Relaxed structures from a DFT study of SiMe3(OMe) adsorbed on bare Ir(111)

They can include metastable forms and reference structures, such as a clean host or a free molecule. Learned potentials proposed many of the starting structures, and made any amorphous part.

A slab (C4H12Ir64OSi), relaxed in r2SCAN+rVV10 with the first 32 atoms held:
82
Lattice="10.8437 0 0 -5.4218 9.3909 0 0 0 28" pbc="T T F"
Ir 0 1.565 5
Ir 2.711 1.565 5
Ir 5.422 1.565 5
Ir 8.133 1.565 5
Ir -1.355 3.913 5
Ir 1.355 3.913 5
Ir 4.066 3.913 5
Ir 6.777 3.913 5
Ir -2.711 6.261 5
Ir 0 6.261 5
Ir 2.711 6.261 5
Ir 5.422 6.261 5
Ir -4.066 8.608 5
Ir -1.355 8.608 5
Ir 1.355 8.608 5
Ir 4.066 8.608 5
Ir 1.355 0.783 7.213
Ir 4.066 0.783 7.213
Ir 6.777 0.783 7.213
Ir 9.488 0.783 7.213
Ir 0 3.13 7.213
Ir 2.711 3.13 7.213
Ir 5.422 3.13 7.213
Ir 8.133 3.13 7.213
Ir -1.355 5.478 7.213
Ir 1.355 5.478 7.213
Ir 4.066 5.478 7.213
Ir 6.777 5.478 7.213
Ir -2.711 7.826 7.213
Ir 0 7.826 7.213
Ir 2.711 7.826 7.213
Ir 5.422 7.826 7.213
Ir 1.359 2.346 9.39
Ir 4.071 2.344 9.391
Ir 6.784 2.345 9.39
Ir -1.351 2.351 9.406
Ir -2.698 4.687 9.414
Ir -0.003 4.688 9.416
Ir 2.716 4.693 9.388
Ir 5.428 4.692 9.389
Ir -4.06 7.04 9.389
Ir -1.349 7.038 9.393
Ir 1.362 7.041 9.387
Ir 4.073 7.038 9.384
Ir -5.417 9.387 9.386
Ir -2.705 9.389 9.39
Ir 0.006 9.388 9.39
Ir 2.717 9.386 9.385
Ir 0.021 1.549 11.553
Ir 2.718 1.563 11.566
Ir 5.425 1.562 11.565
Ir 8.122 1.552 11.552
Ir -1.35 3.913 11.641
Ir 1.378 3.907 11.562
Ir 4.071 3.912 11.564
Ir 6.766 3.906 11.562
Ir -2.712 6.271 11.563
Ir 0.011 6.27 11.56
Ir 2.721 6.259 11.56
Ir 5.422 6.259 11.56
Ir -4.064 8.608 11.559
Ir -1.35 8.613 11.562
Ir 1.362 8.608 11.561
Ir 4.071 8.604 11.56
O -1.361 3.766 14.021
H -2.865 6.694 13.991
H 0.181 6.675 13.995
H -0.474 1.896 14.09
H 8.589 1.9 14.062
C -1.369 2.407 14.466
H 1.087 5.422 14.848
H 7.056 5.463 14.856
C -2.887 6.081 14.902
C 0.198 6.056 14.903
Si -1.353 5.062 15.126
H 9.456 2.353 15.554
H 0.318 6.745 15.745
H -2.991 6.778 15.74
C -1.36 4.374 16.864
H -0.481 3.769 17.093
H 8.59 3.79 17.093
H -1.35 5.23 17.545

A slab (C4H12Ir64OSi), relaxed in r2SCAN+rVV10 with the first 32 atoms held:
82
Lattice="10.8437 0 0 -5.4218 9.3909 0 0 0 28" pbc="T T F"
Ir 0 1.565 5
Ir 2.711 1.565 5
Ir 5.422 1.565 5
Ir 8.133 1.565 5
Ir -1.355 3.913 5
Ir 1.355 3.913 5
Ir 4.066 3.913 5
Ir 6.777 3.913 5
Ir -2.711 6.261 5
Ir 0 6.261 5
Ir 2.711 6.261 5
Ir 5.422 6.261 5
Ir -4.066 8.608 5
Ir -1.355 8.608 5
Ir 1.355 8.608 5
Ir 4.066 8.608 5
Ir 1.355 0.783 7.213
Ir 4.066 0.783 7.213
Ir 6.777 0.783 7.213
Ir 9.488 0.783 7.213
Ir 0 3.13 7.213
Ir 2.711 3.13 7.213
Ir 5.422 3.13 7.213
Ir 8.133 3.13 7.213
Ir -1.355 5.478 7.213
Ir 1.355 5.478 7.213
Ir 4.066 5.478 7.213
Ir 6.777 5.478 7.213
Ir -2.711 7.826 7.213
Ir 0 7.826 7.213
Ir 2.711 7.826 7.213
Ir 5.422 7.826 7.213
Ir -1.348 2.345 9.387
Ir 1.361 2.345 9.389
Ir 4.072 2.343 9.391
Ir 6.783 2.344 9.388
Ir -2.704 4.691 9.385
Ir 0.005 4.692 9.388
Ir 2.715 4.692 9.389
Ir 5.427 4.691 9.39
Ir -4.059 7.04 9.389
Ir -1.349 7.049 9.412
Ir 1.358 7.04 9.391
Ir 4.071 7.04 9.39
Ir -5.416 9.388 9.387
Ir -2.697 9.385 9.41
Ir -0.001 9.385 9.412
Ir 2.715 9.388 9.389
Ir 0.003 1.563 11.563
Ir 2.709 1.577 11.562
Ir 5.428 1.574 11.56
Ir 8.143 1.565 11.56
Ir -1.351 3.908 11.563
Ir 1.36 3.91 11.564
Ir 4.071 3.914 11.562
Ir 6.782 3.912 11.561
Ir -2.712 6.242 11.551
Ir 0.013 6.243 11.562
Ir 2.719 6.255 11.563
Ir 5.423 6.255 11.562
Ir -4.08 8.607 11.554
Ir -1.353 8.603 11.644
Ir 1.374 8.602 11.562
Ir 4.073 8.605 11.56
H 5.76 1.877 13.988
O -1.499 8.543 14.028
H 1.794 8.598 14.012
H -2.661 6.83 14.094
H -3.56 8.367 14.066
C -2.675 7.86 14.471
H 4.233 2.096 14.849
C 5.209 1.607 14.899
H 1.133 7.203 14.866
C 1.258 8.287 14.918
Si -0.363 9.164 15.134
H -2.731 7.848 15.558
H 5.767 2.039 15.736
H 1.916 8.517 15.763
C -0.975 8.847 16.871
H -1.069 7.786 17.11
H -1.926 9.338 17.089
H -0.231 9.267 17.554

A slab (C4H12Ir64OSi), relaxed in r2SCAN+rVV10 with the first 32 atoms held:
82
Lattice="10.8437 0 0 -5.4218 9.3909 0 0 0 28" pbc="T T F"
Ir 0 1.565 5
Ir 2.711 1.565 5
Ir 5.422 1.565 5
Ir 8.133 1.565 5
Ir -1.355 3.913 5
Ir 1.355 3.913 5
Ir 4.066 3.913 5
Ir 6.777 3.913 5
Ir -2.711 6.261 5
Ir 0 6.261 5
Ir 2.711 6.261 5
Ir 5.422 6.261 5
Ir -4.066 8.608 5
Ir -1.355 8.608 5
Ir 1.355 8.608 5
Ir 4.066 8.608 5
Ir 1.355 0.783 7.213
Ir 4.066 0.783 7.213
Ir 6.777 0.783 7.213
Ir 9.488 0.783 7.213
Ir 0 3.13 7.213
Ir 2.711 3.13 7.213
Ir 5.422 3.13 7.213
Ir 8.133 3.13 7.213
Ir -1.355 5.478 7.213
Ir 1.355 5.478 7.213
Ir 4.066 5.478 7.213
Ir 6.777 5.478 7.213
Ir -2.711 7.826 7.213
Ir 0 7.826 7.213
Ir 2.711 7.826 7.213
Ir 5.422 7.826 7.213
Ir -1.349 2.344 9.387
Ir 1.361 2.344 9.387
Ir 4.072 2.345 9.39
Ir 6.783 2.344 9.391
Ir -2.704 4.693 9.389
Ir 0.007 4.699 9.406
Ir 2.715 4.693 9.389
Ir 5.427 4.692 9.39
Ir -4.062 7.04 9.387
Ir -1.343 7.035 9.412
Ir 1.354 7.035 9.413
Ir 4.071 7.04 9.389
Ir -5.415 9.387 9.386
Ir -2.705 9.388 9.389
Ir 0.006 9.385 9.394
Ir 2.717 9.387 9.387
Ir 0.006 1.559 11.562
Ir 2.714 1.564 11.562
Ir 5.427 1.568 11.564
Ir 8.138 1.564 11.561
Ir -1.357 3.898 11.55
Ir 1.377 3.898 11.557
Ir 4.073 3.91 11.565
Ir 6.78 3.909 11.563
Ir -2.725 6.258 11.559
Ir 0.001 6.258 11.638
Ir 2.73 6.252 11.561
Ir 5.426 6.258 11.563
Ir -4.064 8.605 11.561
Ir -1.357 8.618 11.565
Ir 1.363 8.615 11.56
Ir 4.077 8.605 11.558
H -0.788 4.146 13.833
H 1.628 8.912 13.935
O -0.081 6.068 14.063
H -1.391 9.054 14.156
C -0.93 5.002 14.507
H -1.983 5.298 14.48
H 2.526 7.549 14.617
C 1.697 8.237 14.8
H -2.308 7.916 15.144
C -1.369 8.472 15.086
Si 0.112 7.353 15.168
H -0.645 4.685 15.512
H 1.958 8.867 15.657
H -1.35 9.188 15.914
H 1.007 5.831 16.926
C 0.246 6.613 16.878
H -0.694 6.202 17.25
H 0.548 7.405 17.569

A slab (C4H12Ir64OSi), relaxed in rev-vdW-DF2 with the first 32 atoms held:
82
Lattice="10.9141 0 0 -5.4571 9.4519 0 0 0 28.182" pbc="T T F"
Ir 0 1.575 5.033
Ir 2.729 1.575 5.033
Ir 5.457 1.575 5.033
Ir 8.186 1.575 5.033
Ir -1.364 3.938 5.033
Ir 1.364 3.938 5.033
Ir 4.092 3.938 5.033
Ir 6.821 3.938 5.033
Ir -2.729 6.302 5.033
Ir 0 6.302 5.033
Ir 2.729 6.302 5.033
Ir 5.457 6.302 5.033
Ir -4.092 8.664 5.033
Ir -1.364 8.664 5.033
Ir 1.364 8.664 5.033
Ir 4.092 8.664 5.033
Ir 1.364 0.788 7.26
Ir 4.092 0.788 7.26
Ir 6.821 0.788 7.26
Ir 9.55 0.788 7.26
Ir 0 3.15 7.26
Ir 2.729 3.15 7.26
Ir 5.457 3.15 7.26
Ir 8.186 3.15 7.26
Ir -1.364 5.514 7.26
Ir 1.364 5.514 7.26
Ir 4.092 5.514 7.26
Ir 6.821 5.514 7.26
Ir -2.729 7.877 7.26
Ir 0 7.877 7.26
Ir 2.729 7.877 7.26
Ir 5.457 7.877 7.26
Ir 2.733 4.724 9.449
Ir -4.088 7.086 9.45
Ir 1.37 7.087 9.449
Ir 4.098 7.085 9.446
Ir -5.453 9.448 9.447
Ir 2.734 9.447 9.447
Ir -1.36 2.367 9.467
Ir 1.367 2.362 9.451
Ir 4.097 2.36 9.453
Ir 6.827 2.361 9.451
Ir -2.717 4.718 9.471
Ir -0.003 4.719 9.473
Ir 5.462 4.723 9.45
Ir -1.359 7.085 9.453
Ir 0.004 9.45 9.451
Ir -2.723 9.45 9.451
Ir 0.018 1.562 11.629
Ir 2.734 1.574 11.642
Ir 5.459 1.573 11.641
Ir 8.175 1.565 11.628
Ir 1.383 3.934 11.638
Ir 4.096 3.938 11.64
Ir 6.811 3.932 11.638
Ir -2.73 6.311 11.637
Ir 0.008 6.31 11.635
Ir 2.736 6.3 11.636
Ir 5.457 6.3 11.636
Ir -4.091 8.664 11.636
Ir -1.36 8.668 11.639
Ir 1.369 8.664 11.637
Ir 4.096 8.661 11.636
Ir -1.36 3.94 11.708
H -2.914 6.62 14.112
H 0.191 6.614 14.11
H -0.473 1.897 14.206
H 8.649 1.9 14.187
O -1.367 3.775 14.184
C -1.372 2.405 14.601
H 1.091 5.445 15.102
H 7.097 5.456 15.107
C -2.911 6.079 15.077
C 0.187 6.072 15.075
Si -1.364 5.064 15.312
H 9.53 2.322 15.696
H -2.986 6.843 15.869
H 0.267 6.835 15.868
C -1.364 4.362 17.053
H -0.473 3.756 17.275
H 8.655 3.764 17.278
H -1.359 5.216 17.749

A slab (C4H12Ir64OSi), relaxed in vdW-DF2 with the first 32 atoms held:
82
Lattice="11.2731 0 0 -5.6365 9.7628 0 0 0 29.1088" pbc="T T F"
Ir 0 1.627 5.198
Ir 2.818 1.627 5.198
Ir 5.637 1.627 5.198
Ir 8.455 1.627 5.198
Ir -1.409 4.068 5.198
Ir 1.409 4.068 5.198
Ir 4.227 4.068 5.198
Ir 7.045 4.068 5.198
Ir -2.818 6.509 5.198
Ir 0 6.509 5.198
Ir 2.818 6.509 5.198
Ir 5.637 6.509 5.198
Ir -4.227 8.949 5.198
Ir -1.409 8.949 5.198
Ir 1.409 8.949 5.198
Ir 4.227 8.949 5.198
Ir 1.409 0.814 7.499
Ir 4.227 0.814 7.499
Ir 7.045 0.814 7.499
Ir 9.864 0.814 7.499
Ir 0 3.254 7.499
Ir 2.818 3.254 7.499
Ir 5.637 3.254 7.499
Ir 8.455 3.254 7.499
Ir -1.409 5.695 7.499
Ir 1.409 5.695 7.499
Ir 4.227 5.695 7.499
Ir 7.045 5.695 7.499
Ir -2.818 8.136 7.499
Ir 0 8.136 7.499
Ir 2.818 8.136 7.499
Ir 5.637 8.136 7.499
Ir 2.82 -0.001 9.759
Ir 5.638 -0.001 9.759
Ir -1.408 2.442 9.765
Ir 1.411 2.44 9.759
Ir 4.229 2.439 9.76
Ir 7.047 2.439 9.758
Ir -2.815 4.879 9.764
Ir -0.001 4.879 9.766
Ir 2.821 4.881 9.757
Ir 5.638 4.88 9.759
Ir -4.226 7.321 9.758
Ir -1.407 7.321 9.76
Ir 1.412 7.322 9.758
Ir 4.229 7.321 9.757
Ir -5.635 9.761 9.757
Ir 2.82 9.761 9.758
Ir 0.005 1.619 12.015
Ir 2.821 1.625 12.023
Ir 5.639 1.626 12.023
Ir 8.451 1.623 12.02
Ir -1.405 4.066 12.043
Ir 1.419 4.067 12.019
Ir 4.229 4.067 12.023
Ir 7.043 4.063 12.02
Ir -2.817 6.512 12.018
Ir 0.005 6.511 12.021
Ir 2.821 6.506 12.022
Ir 5.637 6.507 12.02
Ir -4.226 8.948 12.021
Ir 1.411 8.948 12.023
Ir 4.229 8.947 12.022
Ir -1.407 8.95 12.022
H -2.928 6.438 14.718
H -0.457 1.943 14.773
H 0.135 6.667 14.989
O -1.255 3.798 15.203
H 0.729 3.107 15.402
C -0.302 2.746 15.497
H 7.42 5.298 15.701
C -3.011 5.996 15.718
C 0.074 6.286 16.014
Si -1.414 5.142 16.224
H 1.016 5.773 16.231
H -3.253 6.807 16.411
H -0.459 2.346 16.502
H 0.005 7.149 16.684
C -1.527 4.556 18.019
H 8.941 3.828 18.15
H -0.598 4.097 18.367
H -1.736 5.404 18.677
